Relaxed surfaces of GaSCl (P3m1)

Miller indices refer to the conventional cell with roughly a = 3.7 Å, c = 6.0 Å. A slab's termination, or an adsorbate's site, needn't be the most stable one. Unless it was free, the lattice is the bulk crystal's, which may come from another functional.

A (0001) slab (3 Cl, 3 Ga and 3 S atoms), relaxed in r2SCAN+rVV10 with the first 3 atoms held:
9
Lattice="3.6283 0 0 -1.8141 3.1422 0 0 0 29.3263" pbc="T T F"
S 0 2.095 13.107
Ga 0 0 14.096
Cl 0 0 16.219
S 0 2.095 6.858
Ga 0 0 7.869
Cl 0 0 9.974
S 0 2.095 19.342
Ga 0 0 20.354
Cl 0 0 22.458

A (01-13) slab (18 Cl, 18 Ga and 18 S atoms), relaxed in r2SCAN+rVV10 with the first 24 atoms held:
54
Lattice="7.2565 0 0 -1.8141 11.2482 0 0 0 29.4343" pbc="T T F"
S 1.814 6.127 11.864
S 5.442 6.127 11.864
Cl 1.814 0.966 12.113
Cl 5.442 0.966 12.113
Ga 1.814 8.422 12.178
Ga 5.442 8.422 12.178
S 0 8.761 13.578
S 3.628 8.761 13.578
Cl 0 3.599 13.828
Cl 3.628 3.599 13.828
Ga 0 11.056 13.892
Ga 3.628 11.056 13.892
S 0 0.146 15.293
S 3.628 0.146 15.293
Cl 1.814 6.232 15.542
Cl 5.442 6.232 15.542
Ga 0 2.441 15.607
Ga 3.628 2.441 15.607
S 1.814 2.779 17.007
S 5.442 2.779 17.007
Ga 1.814 5.074 17.321
Ga 5.442 5.074 17.321
Cl 0 8.866 17.256
Cl 3.628 8.866 17.256
Cl 1.822 4.153 6.938
Cl 5.436 4.158 6.936
S 1.998 0.807 8.571
S 5.26 0.81 8.571
Ga 5.429 3.063 8.748
Cl 0.008 6.938 8.671
Cl 3.617 6.972 8.675
Ga 1.829 3.059 8.75
Ga 0 0.39 9.138
S 0 3.507 10.152
S 3.63 3.522 10.17
Cl 5.447 9.464 10.213
Ga 0.011 5.774 10.436
Ga 3.616 5.775 10.419
Cl 1.814 9.614 10.436
S 0.003 5.403 18.719
S 3.626 5.423 18.698
Ga 0.055 7.709 19.047
Ga 3.615 7.715 19.035
Cl 3.507 0.07 19.073
Cl 7.149 0.569 19.507
S 5.455 7.999 20.4
S 1.851 7.971 20.461
Cl 4.433 2.906 20.763
Ga 1.747 10.289 20.963
Ga 5.589 10.17 21.135
Ga 6.032 1.631 21.33
S 3.655 10.814 22.225
Cl 0.329 2.628 22.387
S 0.084 10.48 22.41

A (01-12) slab (14 Cl, 14 Ga and 14 S atoms), relaxed in r2SCAN+rVV10 with the first 20 atoms held:
42
Lattice="7.2565 0 0 0 8.7839 0 0 0 29.3075" pbc="T T F"
Ga 0 5.165 11.361
Ga 3.628 5.165 11.361
Cl 1.814 0.113 12.037
Cl 5.442 0.113 12.037
S 1.814 5.224 12.8
S 5.442 5.224 12.8
Ga 1.814 7.413 13.556
Ga 5.442 7.413 13.556
Cl 0 2.361 14.233
Cl 3.628 2.361 14.233
S 0 7.472 14.995
S 3.628 7.472 14.995
Ga 0 0.877 15.751
Ga 3.628 0.877 15.751
Cl 1.814 4.609 16.428
Cl 5.442 4.609 16.428
S 1.814 0.936 17.191
S 5.442 0.936 17.191
Ga 1.814 3.125 17.947
Ga 5.442 3.125 17.947
Cl 1.838 4.234 7.542
Cl 5.418 4.234 7.542
S 5.276 0.644 8.549
S 1.98 0.644 8.55
Ga 0 0.063 9.075
Ga 1.845 2.815 9.124
Ga 5.411 2.815 9.124
Cl 0 6.529 9.559
Cl 3.628 6.66 9.86
S 3.628 3.012 10.621
S 0 3.054 10.562
Cl 7.12 6.722 18.668
Cl 3.498 7.05 19.188
S 0.009 3.161 19.348
S 3.623 3.124 19.357
Ga 7.172 5.318 20.302
Ga 3.758 5.135 20.484
Cl 0.805 0.33 20.93
Ga 2.403 7.749 21.211
S 1.82 5.552 21.663
S 5.523 5.19 21.772
Cl 3.988 8.513 22.403
